Relaxed crystal structures

Pb3CdCl8 (R-3m), relaxed in vdW-DF3-opt2:
{"group": "R-3m", "cell": {"a": 4.179, "c": 68.809}, "sites": [["Pb", "3a", 0, 0, 0], ["Pb", "6c", 0, 0, 0.4191], ["Cd", "3b", 0, 0, 0.5], ["Cl", "6c", 0, 0, 0.0625], ["Cl", "6c", 0, 0, 0.1482], ["Cl", "6c", 0, 0, 0.2243], ["Cl", "6c", 0, 0, 0.3101]]}

CdCl2 (R-3m), relaxed in vdW-DF3-opt2:
{"group": "R-3m", "cell": {"a": 3.841, "c": 17.369}, "sites": [["Cd", "3a", 0, 0, 0], ["Cl", "6c", 0, 0, 0.2503]]}

CdBr2 (R-3m), relaxed in vdW-DF3-opt2:
{"group": "R-3m", "cell": {"a": 3.99, "c": 18.753}, "sites": [["Cd", "3a", 0, 0, 0], ["Br", "6c", 0, 0, 0.2493]]}

KCdCl3 (R-3m), relaxed in vdW-DF3-opt2:
{"group": "R-3m", "cell": {"a": 4.666, "c": 47.559}, "sites": [["K", "3a", 0, 0, 0], ["K", "3b", 0, 0, 0.5], ["Cd", "6c", 0, 0, 0.2505], ["Cl", "6c", 0, 0, 0.3022], ["Cl", "6c", 0, 0, 0.1986], ["Cl", "6c", 0, 0, 0.0825]]}

NaCdCl3 (R-3m), relaxed in vdW-DF3-opt2:
{"group": "R-3m", "cell": {"a": 4.517, "c": 45.179}, "sites": [["Na", "3a", 0, 0, 0], ["Na", "3b", 0, 0, 0.5], ["Cd", "6c", 0, 0, 0.2503], ["Cl", "6c", 0, 0, 0.3054], ["Cl", "6c", 0, 0, 0.1951], ["Cl", "6c", 0, 0, 0.0829]]}

Sr3CdCl8 (R-3m), relaxed in vdW-DF3-opt2:
{"group": "R-3m", "cell": {"a": 4.885, "c": 46.304}, "sites": [["Sr", "3a", 0, 0, 0], ["Sr", "6c", 0, 0, 0.2462], ["Cd", "3b", 0, 0, 0.5], ["Cl", "6c", 0, 0, 0.3115], ["Cl", "6c", 0, 0, 0.0652], ["Cl", "6c", 0, 0, 0.4425], ["Cl", "6c", 0, 0, 0.1831]]}

Sr3CdCl8 (R-3m), relaxed in vdW-DF3-opt2:
{"group": "R-3m", "cell": {"a": 4.254, "c": 67.261}, "sites": [["Sr", "3a", 0, 0, 0], ["Sr", "6c", 0, 0, 0.086], ["Cd", "3b", 0, 0, 0.5], ["Cl", "6c", 0, 0, 0.3553], ["Cl", "6c", 0, 0, 0.2694], ["Cl", "6c", 0, 0, 0.4412], ["Cl", "6c", 0, 0, 0.1849]]}

Sr3CdCl8 (R-3m), relaxed in vdW-DF3-opt2:
{"group": "R-3m", "cell": {"a": 4.305, "c": 64.499}, "sites": [["Sr", "3a", 0, 0, 0], ["Sr", "6c", 0, 0, 0.2492], ["Cd", "3b", 0, 0, 0.5], ["Cl", "6c", 0, 0, 0.3112], ["Cl", "6c", 0, 0, 0.062], ["Cl", "6c", 0, 0, 0.4398], ["Cl", "6c", 0, 0, 0.1481]]}

Sr2CdBr6 (R-3m), relaxed in vdW-DF3-opt2:
{"group": "R-3m", "cell": {"a": 4.327, "c": 55.435}, "sites": [["Cd", "3a", 0, 0, 0], ["Sr", "6c", 0, 0, 0.1093], ["Br", "6c", 0, 0, 0.3079], ["Br", "6c", 0, 0, 0.4122], ["Br", "6c", 0, 0, 0.1938]]}

Na3Cd2Cl7 (R-3m), relaxed in vdW-DF3-opt2:
{"group": "R-3m", "cell": {"a": 4.443, "c": 54.597}, "sites": [["Na", "3a", 0, 0, 0], ["Na", "6c", 0, 0, 0.1396], ["Cd", "6c", 0, 0, 0.2632], ["Cl", "6c", 0, 0, 0.3092], ["Cl", "6c", 0, 0, 0.2173], ["Cl", "6c", 0, 0, 0.4035], ["Cl", "3b", 0, 0, 0.5]]}

Na3Cd2Cl7 (R-3m), relaxed in vdW-DF3-opt2:
{"group": "R-3m", "cell": {"a": 4.377, "c": 57.337}, "sites": [["Na", "3a", 0, 0, 0], ["Na", "6c", 0, 0, 0.0565], ["Cd", "6c", 0, 0, 0.4559], ["Cl", "6c", 0, 0, 0.3055], ["Cl", "6c", 0, 0, 0.412], ["Cl", "6c", 0, 0, 0.1232], ["Cl", "3b", 0, 0, 0.5]]}

Sr3CdBr8 (R-3m), relaxed in vdW-DF3-opt2:
{"group": "R-3m", "cell": {"a": 4.371, "c": 74.165}, "sites": [["Sr", "3a", 0, 0, 0], ["Sr", "6c", 0, 0, 0.0854], ["Cd", "3b", 0, 0, 0.5], ["Br", "6c", 0, 0, 0.3557], ["Br", "6c", 0, 0, 0.2703], ["Br", "6c", 0, 0, 0.4411], ["Br", "6c", 0, 0, 0.1854]]}

Sr2PbCdCl8 (R-3m), relaxed in vdW-DF3-opt2:
{"group": "R-3m", "cell": {"a": 4.297, "c": 64.463}, "sites": [["Pb", "3a", 0, 0, 0], ["Sr", "6c", 0, 0, 0.2474], ["Cd", "3b", 0, 0, 0.5], ["Cl", "6c", 0, 0, 0.3099], ["Cl", "6c", 0, 0, 0.0636], ["Cl", "6c", 0, 0, 0.4415], ["Cl", "6c", 0, 0, 0.1852]]}

LiCdCl3 (R-3m), relaxed in vdW-DF3-opt2:
{"group": "R-3m", "cell": {"a": 4.415, "c": 44.246}, "sites": [["Li", "3a", 0, 0, 0], ["Li", "3b", 0, 0, 0.5], ["Cd", "6c", 0, 0, 0.2502], ["Cl", "6c", 0, 0, 0.3069], ["Cl", "6c", 0, 0, 0.1934], ["Cl", "6c", 0, 0, 0.0832]]}
